Relaxed structures: amorphous SiO2/HfO2 with an oxide layer of 75% Na and 25% Be

Each slab has the added oxide between SiO2 below and HfO2 above. Learned potentials melted, quenched and relaxed it. DFT then relaxed only its middle, for up to 12 steps.

A slab (Be2Hf24Na6O101Si24), relaxed in r2SCAN:
157
Lattice="10.5 0 0 0 10.5 0 0 0 28" pbc="T T F"
O 8.751 1.072 5.151
O 0.899 1.515 5.267
O 9.747 3.645 5.358
O 7.981 8.925 5.428
O 6.188 0.344 5.628
O 9.071 6.394 5.635
O 3.649 1.097 5.682
Si 9.928 2.061 5.738
Si 7.746 10.481 5.868
O 7.373 4.471 6.007
Si 8.949 4.845 6.14
Si 2.13 1.106 6.266
Si 8.864 7.868 6.31
O 10.311 8.581 6.389
Si 5.07 1.144 6.481
O 5.533 2.681 6.647
O 1.906 10.106 6.843
Si 6.373 3.944 7.157
O 9.815 1.931 7.367
O 2.064 2.247 7.399
O 8.029 0.079 7.474
O 5.334 5.141 7.498
Si 0.784 9.171 7.526
O 9.45 4.824 7.697
O 8.181 7.773 7.795
O 4.922 0.519 7.981
O 1.421 7.861 8.211
Si 9.256 0.728 8.306
O 7.304 3.575 8.451
O 10.433 10.126 8.538
O 3.167 4.187 8.648
Be 4.837 9.594 8.697
Si 4.35 5.271 8.767
O 3.718 6.763 8.846
Si 2.384 2.801 8.863
Si 8.347 4.785 8.92
O 6.019 8.585 9.087
O 7.358 6.014 9.25
Si 7.401 7.723 9.21
Si 2.648 7.863 9.305
O 3.48 9.213 9.446
O 0.958 3.174 9.547
Na 6.412 1.606 9.643
O 8.809 1.246 9.746
O 3.219 1.874 9.866
O 5.107 4.955 10.191
O 9.172 4.447 10.258
O 8.212 8.029 10.529
Si 0.066 3.746 10.749
O 1.783 7.406 10.652
Na 10.21 8.904 10.799
Na 5.363 9.01 11.305
O 5.098 0.903 11.423
Si 8.932 1.398 11.415
Si 3.746 1.765 11.392
O 0.866 4.939 11.508
O 10.102 2.526 11.688
Si 4.577 4.796 11.713
O 7.478 1.92 11.812
Si 1.795 6.234 11.783
Na 7.68 6.223 11.849
O 3.323 5.789 11.928
O 4.083 3.276 11.971
O 9.294 10.492 12.062
O 2.597 1.178 12.342
O 7.017 9.569 12.707
O 5.629 5.202 12.866
Hf 6.323 0.913 13.181
O 1.281 6.864 13.173
O 10.088 8.765 13.405
O 2.251 9.339 13.375
Si 8.535 9.536 13.444
Si 2.854 0.334 13.727
Si 1.062 8.359 13.854
O 4.462 0.239 13.961
O 6.356 2.648 14.172
O 8.257 0.415 14.361
Hf 5.319 4.099 14.635
O 8.053 8.36 14.627
O 1.959 1.008 14.888
Na 0.611 5.622 15.338
O 3.733 3.185 15.363
O 1.255 8.036 15.413
Be 8.847 0.573 15.755
O 0.238 3.469 15.92
Na 5.247 9.604 15.85
Hf 1.963 2.352 16.329
O 5.845 1.195 16.536
O 5.913 4.418 16.486
Hf 8.44 8.18 16.537
O 9.572 9.948 16.549
O 8.479 1.809 16.593
O 9.761 6.669 16.761
Si 2.142 8.078 16.782
O 3.22 9.256 16.799
O 2.844 6.616 16.916
Si 9.701 2.811 17.033
Hf 4.795 2.659 17.28
O 7.012 6.858 17.348
O 3.245 1.319 17.444
O 0.336 1.74 17.626
O 6.975 9.448 17.584
O 3.084 3.858 17.753
O 8.936 3.976 17.833
O 1.11 8.372 18.022
Hf 7.006 0.944 18.172
Hf 7.127 4.814 18.286
O 6.353 2.942 18.531
Hf 10.355 10.206 18.522
Hf 3.351 5.574 18.557
Hf 10.24 6.783 18.652
O 9.113 8.461 18.698
Hf 3.515 10.106 18.667
O 4.719 8.425 18.905
Hf 6.566 7.972 18.98
O 5.341 5.821 19.136
O 1.672 0.203 19.245
O 5.185 0.663 19.155
O 8.732 0.692 19.189
O 1.54 5.958 19.224
O 8.445 6.042 19.29
O 3.385 4.502 20.846
O 6.886 4.503 20.843
O 10.393 4.51 20.848
O 3.387 9.754 20.841
O 6.891 9.752 20.842
O 10.385 9.759 20.843
O 3.388 1.78 21.038
O 6.89 1.779 21.037
O 10.388 1.787 21.034
O 3.388 7.029 21.04
O 6.89 7.029 21.038
O 10.39 7.035 21.037
Hf 1.636 0.668 21.323
Hf 5.138 0.666 21.325
Hf 8.64 0.667 21.327
Hf 1.638 5.916 21.332
Hf 5.138 5.916 21.329
Hf 8.64 5.918 21.328
Hf 3.387 3.251 22.429
Hf 6.889 3.251 22.427
Hf 10.389 3.253 22.429
Hf 3.389 8.502 22.426
Hf 6.89 8.502 22.426
Hf 10.389 8.505 22.427
O 1.639 4.546 22.808
O 5.137 4.544 22.801
O 8.636 4.545 22.799
O 1.637 9.797 22.796
O 5.138 9.795 22.798
O 8.637 9.796 22.802
O 1.636 2.103 22.853
O 5.139 2.103 22.851
O 8.64 2.104 22.855
O 1.639 7.356 22.856
O 5.139 7.354 22.852
O 8.64 7.354 22.854

A slab (Be2Hf24Na6O101Si24), relaxed in r2SCAN:
157
Lattice="10.5 0 0 0 10.5 0 0 0 29" pbc="T T F"
O 8.5 3.417 5.454
O 6.526 1.433 5.973
Si 7.221 2.867 6.374
O 3.839 0.305 6.542
O 5.876 3.805 6.587
Si 9.366 3.855 6.844
Si 5.399 0.698 6.939
O 9.153 5.465 6.996
O 0.466 3.497 7.064
O 6.089 9.77 7.207
O 1.533 9.385 7.394
Si 2.679 0.043 7.69
O 8.234 2.994 7.726
O 3.312 3.668 7.687
O 7.688 7.738 7.784
O 1.906 1.447 7.922
Si 4.943 3.433 7.898
Si 1.785 3.06 7.989
O 5.182 1.82 8.129
Si 8.811 6.591 8.117
O 10.291 7.312 8.309
Si 6.584 8.789 8.374
Si 1.046 8.331 8.572
Na 9.396 1.454 8.971
O 2.461 7.602 9.016
O 5.242 8.067 8.997
O 3.459 9.999 9.036
O 5.672 4.279 9.077
O 8.081 5.749 9.315
O 7.314 9.8 9.423
O 1.367 3.552 9.485
Si 3.756 8.474 9.568
O 0.505 9.265 9.786
Si 6.84 4.942 10.045
O 0.517 1.275 10.514
O 7.905 1.472 10.637
Si 1.384 2.648 10.909
Si 7.6 10.389 10.899
O 7.795 3.993 10.974
O 5.903 5.752 11.086
O 3.657 8.281 11.137
Si 0.235 10.217 11.134
O 2.974 2.301 11.273
O 5.739 2.574 11.358
O 9.069 9.9 11.396
Si 7.335 2.599 11.656
O 6.221 10.226 11.698
O 0.665 3.533 11.983
Si 4.324 2.553 12.161
O 0.956 10.083 12.492
Si 5.282 5.406 12.567
O 4.267 4.114 12.695
Si 3.611 8.017 12.738
O 4.524 6.716 13.042
O 7.918 2.354 13.139
O 4.593 1.332 13.204
Be 1.034 4.314 13.246
Si 5.524 10.41 13.228
Na 8.889 5.428 13.264
O 0.542 5.771 13.375
O 2.22 7.768 13.449
O 4.312 9.318 13.36
O 6.574 5.125 13.493
Na 9.15 9.852 13.918
Na 2.248 0.318 14.169
O 6.726 10.153 14.182
Si 1.039 6.996 14.311
O 1.705 3.493 14.37
O 10.395 8.077 14.732
Si 8.261 2.484 14.785
O 9.69 3.269 14.914
Si 6.678 4.993 15.161
O 7.054 3.411 15.349
O 7.972 5.905 15.489
O 8.429 1.112 15.591
Si 0.722 3.005 15.552
Na 3.455 4.093 15.637
O 1.665 6.364 15.679
Na 5.968 8.729 15.674
O 5.277 5.446 15.786
O 0.98 1.446 15.919
O 4.269 10.335 15.881
Be 0.206 8.585 16.207
O 1.658 9.339 16.191
Si 3.212 9.387 16.573
O 1.022 3.81 16.928
O 10.178 7.411 17.239
O 3.767 7.98 17.185
O 3.798 2.445 17.305
O 6.587 7.436 17.432
O 9.979 9.797 17.359
Hf 8.275 0.56 17.541
Hf 8.341 6.292 17.467
Hf 1.226 5.854 17.557
O 6.553 9.98 17.559
O 3.2 5.181 17.735
Hf 1.069 0.7 17.811
Hf 5.026 6.061 17.824
O 6.848 1.956 17.94
O 6.802 4.945 17.871
Hf 4.958 0.927 17.956
O 9.83 5.09 18.021
O 3.049 10.281 18.019
O 9.747 1.763 18.233
Hf 3.204 3.421 18.999
O 1.518 7.412 18.995
O 1.591 2.14 19.096
Hf 10.306 3.475 19.146
Hf 10.138 8.527 19.101
Hf 6.631 8.63 19.123
Hf 6.554 3.458 19.221
O 8.401 7.403 19.238
Hf 3.202 8.542 19.237
O 4.878 7.388 19.413
O 4.835 2.161 19.549
O 8.385 9.959 19.504
O 1.437 4.667 19.582
O 4.915 4.715 19.55
O 1.157 9.899 19.574
O 4.952 9.934 19.596
O 8.406 4.028 19.746
O 3.142 3.465 21.276
O 6.639 3.469 21.278
O 10.145 3.473 21.274
O 3.144 8.717 21.267
O 6.644 8.72 21.271
O 10.143 8.722 21.275
O 3.145 0.743 21.469
O 6.646 0.748 21.464
O 10.145 0.749 21.461
O 3.143 5.991 21.463
O 6.645 5.995 21.466
O 10.142 5.999 21.472
Hf 1.39 4.88 21.758
Hf 4.893 4.876 21.757
Hf 8.394 4.883 21.759
Hf 1.394 10.131 21.753
Hf 4.895 10.13 21.753
Hf 8.395 10.132 21.754
Hf 3.144 2.214 22.86
Hf 6.645 2.214 22.859
Hf 10.145 2.216 22.856
Hf 3.145 7.464 22.851
Hf 6.645 7.467 22.854
Hf 10.144 7.469 22.86
O 1.39 3.508 23.232
O 4.89 3.509 23.236
O 8.396 3.507 23.229
O 1.396 8.759 23.226
O 4.893 8.759 23.225
O 8.393 8.761 23.227
O 1.393 1.065 23.282
O 4.897 1.067 23.281
O 8.395 1.066 23.282
O 1.396 6.318 23.283
O 4.894 6.318 23.277
O 8.392 6.319 23.288

A slab (Be2Hf24Na6O101Si24), relaxed in r2SCAN:
157
Lattice="10.5 0 0 0 10.5 0 0 0 28" pbc="T T F"
O 8.848 3.365 5.347
O 1.021 2.878 5.367
O 9.662 0.844 5.498
O 3.728 3.622 5.533
O 8.934 8.699 5.495
O 1.872 5.429 5.554
O 8.555 5.945 5.577
O 5.6 1.878 5.835
O 6.349 4.383 5.829
Si 10.038 2.383 5.887
Si 2.183 3.877 5.963
Si 7.954 4.515 6.093
O 3.03 7.819 6.181
Si 8.817 10.15 6.23
Si 5.149 3.364 6.281
Si 9.135 7.288 6.296
O 4.617 9.996 6.35
O 7.244 10.468 6.346
Si 1.817 6.752 6.509
O 0.26 7.228 6.474
Si 5.798 0.552 6.726
Si 4.233 8.568 7.016
O 5.679 7.827 7.211
O 10.024 2.492 7.515
O 2.139 3.711 7.584
O 8.171 4.303 7.709
O 8.223 7.359 7.655
O 9.385 9.998 7.731
O 4.959 3.397 7.909
O 2.187 6.271 8.021
O 5.723 0.973 8.308
Si 6.803 7.678 8.38
Si 9.48 3.697 8.457
O 3.749 8.803 8.53
O 1.15 9.013 8.528
O 0.044 4.913 8.56
Si 1.66 4.864 8.616
Si 10.202 9.527 9.012
Si 5.306 2.345 9.102
O 6.544 6.369 9.298
O 6.895 8.986 9.355
Si 2.473 9.112 9.444
O 9.263 3.039 9.892
O 9.354 8.383 9.878
O 2.606 0.099 9.997
O 4.007 2.2 10.02
O 10.372 0.168 10.149
O 2.166 4.738 10.132
O 6.38 2.867 10.23
Si 7.94 8.785 10.601
O 2.28 8.108 10.688
Si 2.932 1.378 10.87
Si 6.135 6.522 10.852
O 4.555 6.882 10.855
O 1.695 2.376 11.077
Si 9.512 3.129 11.486
Si 1.744 3.955 11.497
O 7.201 7.629 11.527
O 8.283 10.016 11.586
Si 9.865 0.127 11.709
Si 6.538 3.57 11.698
O 6.207 5.168 11.69
Si 3.449 7.672 11.726
O 0.166 4.21 11.86
O 8.119 3.652 12.078
O 9.8 1.689 12.158
O 4.328 8.974 12.209
O 3.349 0.959 12.376
O 2.738 4.248 12.694
O 0.151 9.781 12.805
O 2.819 6.874 12.957
O 5.792 3.122 13.059
Si 4.135 10.268 13.18
Be 3.324 5.472 13.414
O 5.62 0.225 13.524
Na 8.869 8.474 13.535
Na 7.551 4.621 14.028
Na 1.414 8.25 14.033
Na 1.202 0.866 14.164
Be 4.975 3.871 14.256
Na 6.238 7.993 14.322
O 3.197 9.805 14.426
O 8.314 2.348 14.527
O 4.402 5.328 14.562
O 8.29 6.626 14.649
Hf 6.66 1.304 14.854
O 7.732 9.96 15.005
O 5.186 2.884 15.425
O 10.238 0.83 16.216
O 0.01 4.388 16.202
O 2.329 7.781 16.151
O 4.918 7.925 16.213
O 5.078 0.512 16.276
O 2.464 0.978 16.312
Hf 9.131 2.793 16.31
Hf 8.97 6.05 16.346
O 10.011 8.091 16.284
O 7.914 4.32 16.393
Hf 3.516 9.573 16.468
O 2.779 4.31 16.593
Hf 3.597 6.213 16.562
Hf 8.908 9.797 16.587
Hf 3.682 2.483 16.797
O 7.576 1.456 16.852
O 7.533 6.717 17.513
Hf 0.908 7.88 17.821
O 7.33 9.501 17.841
Hf 0.994 0.906 17.879
Hf 1.175 4.412 17.874
Na 6.413 4.508 17.896
Hf 6.061 7.847 17.922
O 2.091 9.596 17.933
Hf 6.125 0.673 17.982
O 2.191 6.226 18.04
O 2.13 2.591 18.238
O 10.061 2.591 18.234
O 10.183 6.135 18.241
O 4.798 6.181 18.193
O 4.94 2.417 18.318
O 4.754 9.583 18.349
O 10.107 9.688 18.357
O 0.747 0.856 19.982
O 6 0.859 20.001
O 0.748 4.351 19.986
O 5.998 4.357 20.001
O 0.748 7.856 19.984
O 6.001 7.853 20
O 3.472 0.855 20.189
O 8.719 0.852 20.185
O 3.474 4.351 20.191
O 8.719 4.353 20.179
O 3.475 7.856 20.19
O 8.72 7.852 20.176
Hf 4.59 2.603 20.487
Hf 9.837 2.603 20.464
Hf 4.591 6.104 20.484
Hf 9.838 6.102 20.463
Hf 4.588 9.605 20.483
Hf 9.836 9.602 20.462
Hf 1.996 0.852 21.572
Hf 7.255 0.851 21.583
Hf 2 4.35 21.573
Hf 7.255 4.352 21.58
Hf 7.257 7.85 21.578
Hf 1.999 7.853 21.571
O 0.705 2.602 21.939
O 0.706 6.104 21.938
O 0.703 9.608 21.937
O 3.147 2.6 22.008
O 5.961 2.607 21.96
O 8.403 2.603 21.996
O 3.146 6.103 22
O 5.96 6.104 21.96
O 8.404 6.102 21.994
O 3.145 9.603 22.004
O 5.959 9.605 21.955
O 8.403 9.597 21.997

A slab (Be2Hf24Na6O101Si24), relaxed in r2SCAN:
157
Lattice="10.5 0 0 0 10.5 0 0 0 28" pbc="T T F"
O 0.058 4.29 5.112
O 0.013 8.662 5.104
O 9.067 2.102 5.22
O 8.322 10.027 5.183
O 1.52 6.485 5.354
O 8.272 7.332 5.377
O 2.578 8.879 5.443
O 6.614 1.457 5.501
O 2.605 4.09 5.477
O 8.034 4.657 5.574
Si 9.26 3.594 5.781
Si 1.286 8.006 5.832
Si 9.034 8.709 5.753
Si 8.101 0.973 5.856
Si 1.323 4.971 5.851
O 4.821 10.1 5.867
O 4.25 2.17 5.961
O 4.728 7.453 5.998
O 4.949 4.838 6.299
Si 3.943 8.838 6.294
Si 5.319 1.043 6.357
Si 3.852 3.66 6.389
Si 8.076 6.075 6.381
Si 5.199 6.271 7.004
O 6.773 6.34 7.265
O 9.481 3.463 7.398
O 1.049 8.034 7.444
O 9.126 8.83 7.378
O 8.233 0.871 7.479
O 1.112 4.947 7.479
O 9.29 6.03 7.462
O 5.707 0.946 7.947
O 3.523 3.583 7.949
O 3.565 8.89 7.873
Si 10.117 4.784 8.102
Si 10.39 8.672 8.38
O 4.507 6.543 8.451
Si 7.152 0.854 8.698
O 1.491 1.993 8.726
O 0.369 10.092 8.99
Si 3.879 7.909 9.146
Si 2.715 3.018 9.208
O 7.32 2.169 9.604
O 9.932 7.745 9.575
Si 0.713 0.981 9.728
O 9.875 4.762 9.7
O 7.377 10.086 9.704
Na 6.869 6.677 9.857
O 2.484 7.602 9.932
O 3.75 2.19 10.147
O 2.16 4.234 10.096
O 3.898 10.126 10.133
O 9.855 1.661 10.24
O 5.035 8.083 10.296
Si 8.419 2.119 10.787
O 1.676 0.779 11.035
Si 3.325 0.894 11.006
Si 9.753 7.744 11.158
Si 7.543 9.975 11.344
O 8.422 3.581 11.393
Si 9.488 4.838 11.411
O 8.86 6.397 11.36
Si 4.59 9.339 11.44
Si 2.34 7.436 11.548
Si 2.078 4.445 11.723
O 8.801 8.967 11.667
O 7.971 0.966 11.875
O 0.726 7.793 11.874
O 0.479 4.697 12.005
O 2.693 5.951 12.03
O 6.167 9.468 11.99
O 4.061 0.368 12.35
O 3.422 8.427 12.269
O 2.737 3.319 12.584
O 8.976 4.929 13.282
Na 1.778 1.647 13.727
Be 10.347 4.868 14.143
Na 0.117 8.252 14.085
Na 8.752 2.314 14.349
Hf 7.245 5.096 14.254
O 6.114 6.695 14.405
Na 3.692 9.658 14.409
O 6.235 3.466 14.458
Na 3.763 4.046 14.5
O 0.277 3.411 14.554
O 1.408 10.088 14.689
O 0.243 6.17 14.882
O 2.777 2.281 15.913
O 7.637 4.939 16.13
O 2.184 5.024 16.325
Hf 5.688 6.917 16.349
O 9.953 8.445 16.263
O 5.061 8.911 16.346
O 5.37 1.321 16.416
Hf 0.975 3.225 16.382
O 4.945 4.976 16.415
O 7.995 2.283 16.487
Hf 0.887 9.921 16.503
Hf 6.219 3.221 16.57
O 0.035 1.37 16.676
Hf 0.748 6.508 16.784
O 2.064 8.18 16.844
Be 5.874 10.318 16.97
O 10.171 4.596 17.15
O 7.529 10.072 17.187
O 7.319 7.057 17.442
Hf 3.649 1.605 17.528
O 2.349 0.095 17.84
Hf 8.794 1.105 17.801
Hf 3.386 4.976 17.948
O 4.268 6.872 17.87
Hf 8.703 8.5 17.892
Hf 8.459 5.23 18.036
Hf 3.671 8.773 18.038
O 4.634 3.215 18.211
O 1.963 3.19 18.395
O 9.818 6.857 18.38
O 10.093 9.919 18.427
O 4.976 10.395 18.381
O 7.035 3.75 18.523
O 1.771 6.053 18.732
O 7.58 1.021 19.454
O 10.088 1.613 19.554
O 9.794 4.644 19.736
O 2.531 8.974 19.707
O 7.634 5.819 19.814
O 4.218 5.034 19.93
O 7.807 8.65 19.869
O 5.122 8.408 20.011
Hf 0.725 3.202 20.175
Hf 5.709 3.515 20.196
Hf 1.011 10.357 20.211
Hf 6.151 10.254 20.278
O 5.015 1.593 20.351
Hf 0.617 6.464 20.433
O 0.159 8.433 20.547
O 2.038 1.753 20.702
Hf 6.289 6.937 20.958
Hf 8.709 1.438 21.121
O 7.343 2.933 21.243
O 1.653 4.659 21.181
Hf 8.498 4.746 21.338
Hf 3.497 8.573 21.414
O 6.219 5.009 21.645
O 2.201 6.987 21.64
Hf 8.882 8.717 21.58
Hf 3.507 5.246 21.745
O 10.03 10.489 21.731
Hf 3.624 1.344 21.784
O 9.805 3.127 21.764
O 9.581 6.406 21.824
O 7.531 10.395 21.787
O 2.302 10.136 21.944
O 4.815 10.154 21.904
O 4.586 6.959 22.177
O 3.955 3.294 22.259
O 7.348 7.695 22.351

A slab (Be2Hf24Na6O101Si24), relaxed in r2SCAN:
157
Lattice="10.5 0 0 0 10.5 0 0 0 28" pbc="T T F"
O 4.976 3.59 5.304
O 7.311 4.863 5.356
O 5.118 6.359 5.365
O 6.064 8.851 5.417
O 5.819 0.955 5.506
O 8.28 0.032 5.637
O 8.697 2.614 5.61
O 0.345 1.408 5.683
O 3.318 1.573 5.783
Si 5.746 4.946 5.821
O 3.46 8.271 6.02
Si 6.719 10.214 6.041
Si 4.845 2.131 6.056
O 9.864 5.05 6.114
Si 5.002 7.804 6.094
Si 9.296 1.217 6.187
Si 8.514 4.124 6.168
Si 1.825 1.175 6.361
O 1.703 10.051 6.366
O 1.164 7.209 6.572
Si 2.095 8.552 6.846
Si 0.31 5.913 7.146
O 5.679 4.941 7.453
O 1.847 2.175 7.649
O 5.481 2.404 7.566
O 7.958 3.794 7.665
O 5.318 7.782 7.694
O 6.62 9.999 7.679
O 9.252 0.925 7.816
O 1.253 4.799 7.878
Si 6.4 3.652 8.137
O 9.771 6.56 8.171
O 2.117 8.838 8.445
Si 1.799 3.466 8.627
Si 5.643 9.071 8.628
O 8.858 8.914 8.845
O 4.357 10.012 8.946
O 3.298 3.864 9.125
O 7.398 6.437 9.097
Si 9.105 0.035 9.156
Si 8.792 7.32 9.22
Si 2.939 9.54 9.648
O 6.465 3.829 9.718
O 0.999 2.812 9.905
O 8.03 0.938 9.974
O 10.453 0.246 10.054
Si 6.552 5.455 10.085
O 4.986 5.815 10.105
O 6.228 8.774 10.103
O 2.436 0.504 10.196
Na 4.407 1.848 10.222
Si 3.753 4.769 10.453
Si 1.054 1.306 10.595
O 2.496 5.78 10.718
O 9.069 7.263 10.812
O 2.977 8.453 10.831
O 5.845 0.562 11.299
Si 7.419 0.908 11.47
O 7.327 5.378 11.509
O 4.039 3.739 11.614
Si 2.717 7.075 11.713
Si 6.237 9.374 11.699
Si 8.089 6.762 12.019
O 7.773 9.946 12.12
O 1.042 1.656 12.162
O 6.738 7.665 12.271
O 7.711 2.175 12.417
Na 1.767 4.104 12.59
O 4.016 6.735 12.634
O 1.423 7.194 12.614
Be 5.194 7.636 12.729
O 4.995 9.144 12.724
Na 5.973 3.842 12.781
O 8.991 6.514 13.272
Si 0.848 1.52 13.825
Na 2.888 9.15 13.928
O 9.716 1.641 14.011
Si 8.228 2.239 14.014
Be 1.179 6.637 14.024
O 8.107 3.822 14.347
O 1.314 0.128 14.386
O 0.566 5.239 14.425
O 1.603 2.795 14.5
Na 10.06 9.161 14.609
O 7.236 1.291 14.892
Hf 9.035 5.549 15.029
O 1.586 7.595 15.132
O 7.912 7.251 15.501
Hf 1.275 4.002 16.158
O 10.265 2.851 16.631
O 5.336 9.339 16.636
Na 1.227 0.676 16.695
Hf 6.511 0.666 16.661
O 10.387 5.817 16.73
O 5.247 2.342 16.8
O 8.051 5.006 16.75
O 0.169 9.07 16.873
O 5.578 5.881 16.964
Hf 1.286 7.345 17.032
Hf 6.743 7.726 16.965
O 2.509 5.538 17.106
O 7.819 9.71 17.222
O 2.479 2.911 17.313
O 7.669 2.063 17.52
Hf 6.583 3.902 17.494
O 2.933 0.372 18.118
O 2.948 7.83 18.085
Hf 3.897 2.129 18.324
Hf 4.082 6.006 18.286
Hf 9.415 9.195 18.346
Hf 9.414 2.478 18.398
Hf 9.18 5.675 18.436
O 8.104 7.439 18.379
Hf 4.199 9.404 18.378
O 5.455 0.564 18.794
O 10.178 0.617 18.78
O 4.979 4.088 18.816
O 0.036 4.141 18.919
O 0.088 7.443 18.875
O 5.366 7.632 18.85
O 7.878 4.102 18.997
O 4.101 2.335 20.515
O 9.352 2.331 20.514
O 4.104 5.828 20.509
O 9.351 5.833 20.51
O 4.101 9.345 20.507
O 9.35 9.343 20.506
O 1.377 2.333 20.713
O 6.627 2.33 20.703
O 1.374 5.83 20.707
O 6.625 5.826 20.71
O 1.374 9.335 20.703
O 6.624 9.33 20.707
Hf 0.258 0.583 20.998
Hf 5.508 0.581 20.995
Hf 0.26 4.08 21.001
Hf 5.509 4.077 21.001
Hf 0.261 7.583 20.994
Hf 5.514 7.578 20.997
Hf 2.845 2.332 22.101
Hf 8.092 2.328 22.096
Hf 2.846 5.83 22.092
Hf 8.097 5.827 22.095
Hf 2.845 9.335 22.091
Hf 8.097 9.332 22.092
O 1.692 0.58 22.525
O 4.135 0.583 22.469
O 6.941 0.581 22.521
O 9.383 0.58 22.471
O 1.696 4.084 22.527
O 4.136 4.082 22.473
O 6.944 4.076 22.525
O 9.384 4.082 22.469
O 1.699 7.583 22.515
O 4.138 7.584 22.462
O 6.949 7.578 22.521
O 9.389 7.584 22.463

A slab (Be2Hf24Na6O101Si24), relaxed in r2SCAN:
157
Lattice="10.5 0 0 0 10.5 0 0 0 29" pbc="T T F"
O 4.485 0.013 5.225
O 4.401 7.62 5.288
O 4.502 2.638 5.772
Si 3.951 9.093 5.824
O 2.312 8.982 5.866
O 3.802 5.15 5.968
Si 5.057 1.201 6.222
O 6.688 1.162 6.387
O 2.048 3.235 6.6
Si 3.596 3.694 6.616
Si 4.222 6.594 6.569
O 0.42 6.954 7.002
Si 1.615 8.083 7.075
O 10.227 4.294 7.225
O 8.996 0.065 7.274
O 5.656 6.439 7.311
O 4.698 9.013 7.288
O 8.428 6.353 7.501
O 2.917 7.122 7.484
Si 7.608 0.792 7.703
O 4.47 0.941 7.74
Si 0.862 3.185 7.7
Si 9.959 5.845 7.741
O 0.477 1.61 7.883
O 0.916 9.347 7.876
Si 10.395 0.1 8.137
O 4.059 3.789 8.164
Si 6.963 6.134 8.203
Si 5.059 10.08 8.436
O 6.933 4.547 8.494
O 8.03 2.126 8.575
O 6.671 10.283 8.602
O 1.39 3.783 9.127
O 10.364 5.928 9.325
Si 7.308 3.31 9.503
Si 3.13 3.709 9.55
O 6.833 7.167 9.478
O 10.03 0.045 9.711
O 4.167 9.677 9.689
Na 2.725 6.878 10.074
O 5.984 2.695 10.175
O 3.456 2.245 10.303
Na 2.26 0.37 10.451
O 3.45 4.912 10.466
O 0.191 8.169 10.483
O 8.28 3.906 10.638
Si 10.365 6.6 10.825
Si 6.109 7.162 10.944
O 4.571 7.662 10.928
Si 10.063 9.553 10.999
Na 10.482 3.529 11.101
Si 4.905 2.042 11.214
Si 4.736 9.411 11.25
O 5.357 0.464 11.355
Be 7.949 5.21 11.443
O 9.046 6.249 11.594
O 6.519 5.823 11.659
O 1.178 6.18 11.707
O 8.69 9.277 11.726
O 6.322 8.729 11.787
O 0.588 10.314 11.973
O 3.404 9.611 12.169
Na 4.581 4.82 12.334
O 4.753 2.663 12.651
Si 7.529 9.261 12.853
O 10.193 2.002 13.036
Si 1.335 5.844 13.349
Si 0.474 0.628 13.402
O 0.556 4.381 13.369
O 2.068 0.961 13.612
O 7.537 0.143 13.657
Si 3.11 10.172 13.675
O 2.901 5.689 13.761
O 8.434 3.772 13.929
Si 9.977 3.321 14.051
O 7.558 8.22 14.078
O 0.571 6.929 14.246
Na 5.88 1.496 14.255
O 5.551 5.468 14.357
Be 4.203 6.285 14.419
O 2.334 9.003 14.441
O 10.326 10.159 14.513
O 4.364 10.472 14.59
Na 2.807 2.927 14.767
O 4.637 7.684 14.97
Hf 6.975 4.367 15.243
Hf 8.458 9.924 15.45
O 0.064 2.878 15.452
O 8.22 6.149 15.527
Hf 6.44 7.294 15.704
Hf 0.93 8.271 15.678
O 6.318 2.776 16.105
Hf 3.768 9.178 16.252
O 8.343 0.951 16.514
O 9.632 8.55 16.512
O 2.409 7.434 16.644
O 7.106 8.903 16.748
O 8.409 4.07 16.846
O 0.057 5.419 16.898
Si 8.961 5.608 16.89
O 6.049 5.72 16.883
O 2.07 10.012 16.944
O 2.187 2.575 17.03
O 4.572 0.234 17.277
Hf 0.43 3.461 17.4
Hf 7.575 2.35 17.719
O 4.628 8.181 17.83
Hf 2.871 1.087 18.141
O 8.3 6.318 18.18
Hf 8.63 8.427 18.367
O 9.578 2.516 18.614
Hf 2.849 7.001 18.643
O 6.428 1.193 18.797
Hf 5.983 5.514 18.912
Hf 5.539 9.854 18.905
O 3.959 5.329 18.976
O 6.585 3.718 19.146
O 0.96 7.015 19.105
O 9.614 9.908 19.068
O 1.244 3.894 19.245
O 3.934 2.489 19.536
O 6.938 8.51 19.534
O 1.508 0.969 19.595
O 3.902 10.408 19.799
O 9.241 7.615 20.123
O 3.55 7.819 20.272
Hf 0.204 2.423 20.416
Hf 2.984 4.056 20.551
Hf 5.683 2.241 20.674
Hf 10.495 6.037 20.765
O 6.274 6.209 20.788
Hf 10.245 9.387 20.899
O 6.454 0.338 20.987
O 1.909 5.708 21.131
Hf 2.812 0.617 21.366
O 10.002 4.042 21.413
Hf 7.675 7.66 21.448
O 9.961 0.874 21.509
O 2.06 2.545 21.539
O 4.694 4.169 21.641
O 7.482 2.749 21.704
O 1.527 9.672 21.67
O 0.44 7.583 21.918
Hf 2.532 7.741 21.922
O 8.617 9.34 22.065
O 4.529 1.36 22.19
O 8.738 6.082 22.154
Hf 8.25 0.998 22.625
O 3.648 9.474 22.622
Hf 5.568 9.925 22.604
Hf 5.336 5.882 22.664
Hf 8.374 4.125 22.839
O 6.134 7.953 22.774
O 3.582 6.614 23.166
O 6.72 4.884 23.638
O 8.973 2.469 23.743
O 6.808 0.306 23.794
